Relaxed surfaces of Mn3FeCo4 (P4/mmm)

Miller indices refer to the conventional cell with roughly a = 2.9 Å, c = 11.4 Å. A slab's termination, or an adsorbate's site, needn't be the most stable one. Unless it was free, the lattice is the bulk crystal's, which may come from another functional.

A (110) slab (20 Co, 5 Fe and 15 Mn atoms, net moment 90.2 μB), relaxed in RPBE:
40
Lattice="4.0753 0 0 0 11.5378 0 0 0 22.4306" pbc="T T F"
Mn 0 0 7.133
Mn 0 2.912 7.109
Mn 0 8.626 7.109
Co 2.038 1.442 7.207
Co 2.038 4.392 7.235
Fe 0 5.769 7.194
Co 2.038 7.146 7.235
Co 2.038 10.095 7.207
Mn 2.038 0 9.166
Co 0 1.438 9.189
Mn 2.038 2.871 9.171
Co 0 4.361 9.192
Fe 2.038 5.769 9.193
Co 0 7.177 9.192
Mn 2.038 8.667 9.171
Co 0 10.1 9.189
Mn 0 0 11.215
Co 2.038 1.429 11.215
Mn 0 2.87 11.215
Co 2.038 4.351 11.215
Fe 0 5.769 11.215
Co 2.038 7.187 11.215
Mn 0 8.668 11.215
Co 2.038 10.109 11.215
Co 0 1.438 13.241
Co 0 4.361 13.238
Fe 2.038 5.769 13.238
Co 0 7.177 13.238
Co 0 10.1 13.241
Mn 2.038 0 13.265
Mn 2.038 2.871 13.259
Mn 2.038 8.667 13.259
Co 2.038 1.442 15.223
Co 2.038 4.392 15.196
Fe 0 5.769 15.236
Co 2.038 7.146 15.196
Co 2.038 10.095 15.223
Mn 0 0 15.298
Mn 0 2.912 15.321
Mn 0 8.626 15.321

A (110) slab with C added as an adsorbate (1 C, 40 Co, 10 Fe and 30 Mn atoms, net moment 177.4 μB), relaxed in RPBE with the first 48 atoms held:
81
Lattice="8.1506 0 0 0 11.5378 0 0 0 22.4306" pbc="T T F"
Mn 0 0 5.883
Mn 4.075 0 5.883
Mn 0 2.912 5.859
Mn 4.075 2.912 5.859
Fe 0 5.769 5.944
Fe 4.075 5.769 5.944
Mn 0 8.626 5.859
Mn 4.075 8.626 5.859
Co 2.038 1.442 5.957
Co 6.113 1.442 5.957
Co 2.038 4.392 5.985
Co 6.113 4.392 5.985
Co 2.038 7.146 5.985
Co 6.113 7.146 5.985
Co 2.038 10.095 5.957
Co 6.113 10.095 5.957
Mn 2.038 0 7.916
Mn 6.113 0 7.916
Co 0 1.438 7.939
Co 4.075 1.438 7.939
Mn 2.038 2.871 7.921
Mn 6.113 2.871 7.921
Co 0 4.361 7.942
Co 4.075 4.361 7.942
Fe 2.038 5.769 7.943
Fe 6.113 5.769 7.943
Co 0 7.177 7.942
Co 4.075 7.177 7.942
Mn 2.038 8.667 7.921
Mn 6.113 8.667 7.921
Co 0 10.1 7.939
Co 4.075 10.1 7.939
Mn 0 0 9.965
Mn 4.075 0 9.965
Co 2.038 1.429 9.965
Co 6.113 1.429 9.965
Mn 0 2.87 9.965
Mn 4.075 2.87 9.965
Co 2.038 4.351 9.965
Co 6.113 4.351 9.965
Fe 0 5.769 9.965
Fe 4.075 5.769 9.965
Co 2.038 7.187 9.965
Co 6.113 7.187 9.965
Mn 0 8.668 9.965
Mn 4.075 8.668 9.965
Co 2.038 10.109 9.965
Co 6.113 10.109 9.965
Fe 2.034 5.806 11.947
Mn 6.11 0.001 12.023
Co 4.068 1.42 12.024
Co 8.15 1.42 12.023
Mn 6.11 2.872 12.03
Co 4.07 4.376 12.011
Co 8.149 4.376 12.011
Fe 6.11 5.769 11.995
Co 4.077 7.191 11.986
Co 8.143 7.191 11.986
Mn 2.035 8.668 11.992
Mn 6.11 8.667 11.996
Co 4.077 10.092 11.989
Co 8.142 10.093 11.989
Mn 2.035 11.508 11.96
Mn 2.034 2.876 12.061
Co 2.033 7.182 13.911
Co 6.108 7.196 13.942
Co 2.033 10.093 13.91
Co 2.032 1.174 13.967
Co 6.109 1.442 13.999
Co 6.107 4.39 13.975
Co 2.03 4.624 13.968
Fe 4.109 5.821 14.002
Fe 8.105 5.821 14.003
Co 6.108 10.055 13.953
Mn 0.022 2.915 14.112
Mn 4.045 2.916 14.116
Mn 0.015 8.636 14.085
Mn 4.05 8.635 14.085
Mn 4.105 11.486 14.08
Mn 8.11 11.487 14.081
C 2.031 2.894 14.393

A (110) slab with O added as an adsorbate (40 Co, 10 Fe, 30 Mn and 1 O atoms, net moment 178.4 μB), relaxed in RPBE with the first 48 atoms held:
81
Lattice="8.1506 0 0 0 11.5378 0 0 0 22.4306" pbc="T T F"
Mn 0 0 5.883
Mn 4.075 0 5.883
Mn 0 2.912 5.859
Mn 4.075 2.912 5.859
Fe 0 5.769 5.944
Fe 4.075 5.769 5.944
Mn 0 8.626 5.859
Mn 4.075 8.626 5.859
Co 2.038 1.442 5.957
Co 6.113 1.442 5.957
Co 2.038 4.392 5.985
Co 6.113 4.392 5.985
Co 2.038 7.146 5.985
Co 6.113 7.146 5.985
Co 2.038 10.095 5.957
Co 6.113 10.095 5.957
Mn 2.038 0 7.916
Mn 6.113 0 7.916
Co 0 1.438 7.939
Co 4.075 1.438 7.939
Mn 2.038 2.871 7.921
Mn 6.113 2.871 7.921
Co 0 4.361 7.942
Co 4.075 4.361 7.942
Fe 2.038 5.769 7.943
Fe 6.113 5.769 7.943
Co 0 7.177 7.942
Co 4.075 7.177 7.942
Mn 2.038 8.667 7.921
Mn 6.113 8.667 7.921
Co 0 10.1 7.939
Co 4.075 10.1 7.939
Mn 0 0 9.965
Mn 4.075 0 9.965
Co 2.038 1.429 9.965
Co 6.113 1.429 9.965
Mn 0 2.87 9.965
Mn 4.075 2.87 9.965
Co 2.038 4.351 9.965
Co 6.113 4.351 9.965
Fe 0 5.769 9.965
Fe 4.075 5.769 9.965
Co 2.038 7.187 9.965
Co 6.113 7.187 9.965
Mn 0 8.668 9.965
Mn 4.075 8.668 9.965
Co 2.038 10.109 9.965
Co 6.113 10.109 9.965
Mn 2.037 -0.001 12.009
Co 0 1.439 11.991
Co 4.076 1.44 12.003
Mn 2.038 2.875 12.002
Mn 6.109 2.878 11.999
Co 0.002 4.348 12
Co 4.074 4.362 11.99
Fe 2.035 5.768 11.987
Fe 6.115 5.771 11.986
Co 0 7.176 11.99
Co 4.073 7.177 11.99
Mn 2.036 8.669 12.012
Mn 6.114 8.666 12.009
Co 0.003 10.112 12.01
Co 4.074 10.098 11.996
Mn 6.11 11.531 12.006
Co 2.059 1.447 13.945
Co 2.019 4.381 13.941
Co 6.121 4.397 13.927
Co 2.037 7.142 13.945
Co 6.114 7.146 13.944
Mn 4.071 0.005 14.047
Co 6.101 1.444 13.971
Fe 0.003 5.761 13.989
Fe 4.071 5.774 13.987
Co 2.01 10.11 13.96
Co 6.122 10.086 13.95
Mn 0.003 0.005 14.084
Mn 0.002 2.914 14.104
Mn 4.072 2.911 14.066
Mn 0.004 8.631 14.074
Mn 4.068 8.625 14.075
O 7.568 1.453 15.13

A (110) slab with O added as an adsorbate (40 Co, 10 Fe, 30 Mn and 1 O atoms, net moment 179.4 μB), relaxed in RPBE with the first 48 atoms held:
81
Lattice="8.1506 0 0 0 11.5378 0 0 0 22.4306" pbc="T T F"
Mn 0 0 5.883
Mn 4.075 0 5.883
Mn 0 2.912 5.859
Mn 4.075 2.912 5.859
Fe 0 5.769 5.944
Fe 4.075 5.769 5.944
Mn 0 8.626 5.859
Mn 4.075 8.626 5.859
Co 2.038 1.442 5.957
Co 6.113 1.442 5.957
Co 2.038 4.392 5.985
Co 6.113 4.392 5.985
Co 2.038 7.146 5.985
Co 6.113 7.146 5.985
Co 2.038 10.095 5.957
Co 6.113 10.095 5.957
Mn 2.038 0 7.916
Mn 6.113 0 7.916
Co 0 1.438 7.939
Co 4.075 1.438 7.939
Mn 2.038 2.871 7.921
Mn 6.113 2.871 7.921
Co 0 4.361 7.942
Co 4.075 4.361 7.942
Fe 2.038 5.769 7.943
Fe 6.113 5.769 7.943
Co 0 7.177 7.942
Co 4.075 7.177 7.942
Mn 2.038 8.667 7.921
Mn 6.113 8.667 7.921
Co 0 10.1 7.939
Co 4.075 10.1 7.939
Mn 0 0 9.965
Mn 4.075 0 9.965
Co 2.038 1.429 9.965
Co 6.113 1.429 9.965
Mn 0 2.87 9.965
Mn 4.075 2.87 9.965
Co 2.038 4.351 9.965
Co 6.113 4.351 9.965
Fe 0 5.769 9.965
Fe 4.075 5.769 9.965
Co 2.038 7.187 9.965
Co 6.113 7.187 9.965
Mn 0 8.668 9.965
Mn 4.075 8.668 9.965
Co 2.038 10.109 9.965
Co 6.113 10.109 9.965
Mn 2.039 0.003 12.021
Mn 6.111 0.003 12.021
Co 0 1.437 11.987
Co 4.075 1.441 12.018
Mn 2.037 2.871 12.016
Mn 6.113 2.871 12.016
Co 0 4.364 11.99
Co 4.075 4.361 11.995
Fe 2.039 5.771 11.985
Fe 6.112 5.771 11.985
Co 0 7.179 11.985
Co 4.075 7.179 11.989
Mn 2.04 8.666 12.007
Mn 6.111 8.666 12.007
Co 0 10.097 11.996
Co 4.075 10.102 12.001
Co 2.026 4.402 13.944
Co 6.124 4.402 13.944
Co 2.044 7.149 13.94
Co 6.107 7.149 13.94
Co 1.962 1.446 14.029
Co 6.189 1.446 14.029
Fe 0 5.78 13.986
Fe 4.075 5.78 13.99
Co 2.013 10.086 13.962
Co 6.137 10.086 13.962
Mn 0 11.475 14.045
Mn 4.075 0.014 14.057
Mn 4.075 2.902 14.073
Mn 0 2.983 14.065
Mn 0 8.619 14.074
Mn 4.075 8.627 14.075
O 0 1.452 15.113

A (110) slab (40 Co, 10 Fe and 30 Mn atoms, net moment 180 μB), relaxed in RPBE with the first 48 atoms held:
80
Lattice="8.1506 0 0 0 11.5378 0 0 0 22.4306" pbc="T T F"
Mn 0 0 5.883
Mn 4.075 0 5.883
Mn 0 2.912 5.859
Mn 4.075 2.912 5.859
Fe 0 5.769 5.944
Fe 4.075 5.769 5.944
Mn 0 8.626 5.859
Mn 4.075 8.626 5.859
Co 2.038 1.442 5.957
Co 6.113 1.442 5.957
Co 2.038 4.392 5.985
Co 6.113 4.392 5.985
Co 2.038 7.146 5.985
Co 6.113 7.146 5.985
Co 2.038 10.095 5.957
Co 6.113 10.095 5.957
Mn 2.038 0 7.916
Mn 6.113 0 7.916
Co 0 1.438 7.939
Co 4.075 1.438 7.939
Mn 2.038 2.871 7.921
Mn 6.113 2.871 7.921
Co 0 4.361 7.942
Co 4.075 4.361 7.942
Fe 2.038 5.769 7.943
Fe 6.113 5.769 7.943
Co 0 7.177 7.942
Co 4.075 7.177 7.942
Mn 2.038 8.667 7.921
Mn 6.113 8.667 7.921
Co 0 10.1 7.939
Co 4.075 10.1 7.939
Mn 0 0 9.965
Mn 4.075 0 9.965
Co 2.038 1.429 9.965
Co 6.113 1.429 9.965
Mn 0 2.87 9.965
Mn 4.075 2.87 9.965
Co 2.038 4.351 9.965
Co 6.113 4.351 9.965
Fe 0 5.769 9.965
Fe 4.075 5.769 9.965
Co 2.038 7.187 9.965
Co 6.113 7.187 9.965
Mn 0 8.668 9.965
Mn 4.075 8.668 9.965
Co 2.038 10.109 9.965
Co 6.113 10.109 9.965
Mn 2.038 0 12.013
Mn 6.113 0 12.014
Co 0 1.437 11.994
Co 4.075 1.437 11.994
Mn 2.038 2.872 12.009
Mn 6.113 2.872 12.009
Co 0 4.36 11.989
Co 4.075 4.36 11.989
Fe 2.038 5.769 11.987
Fe 6.113 5.769 11.988
Co 0 7.178 11.989
Co 4.075 7.178 11.989
Mn 2.037 8.666 12.01
Mn 6.113 8.666 12.01
Co 0 10.101 11.994
Co 4.075 10.101 11.994
Co 2.037 4.39 13.945
Co 6.113 4.39 13.946
Co 2.038 7.146 13.946
Co 6.112 7.147 13.947
Co 2.038 1.439 13.96
Co 6.112 1.44 13.964
Fe 0 5.77 13.987
Fe 4.075 5.768 13.987
Co 2.036 10.101 13.962
Co 6.113 10.099 13.965
Mn -0.001 0.001 14.054
Mn 4.075 0.001 14.054
Mn 0 2.91 14.074
Mn 4.075 2.911 14.074
Mn 0 8.626 14.073
Mn 4.074 8.627 14.074
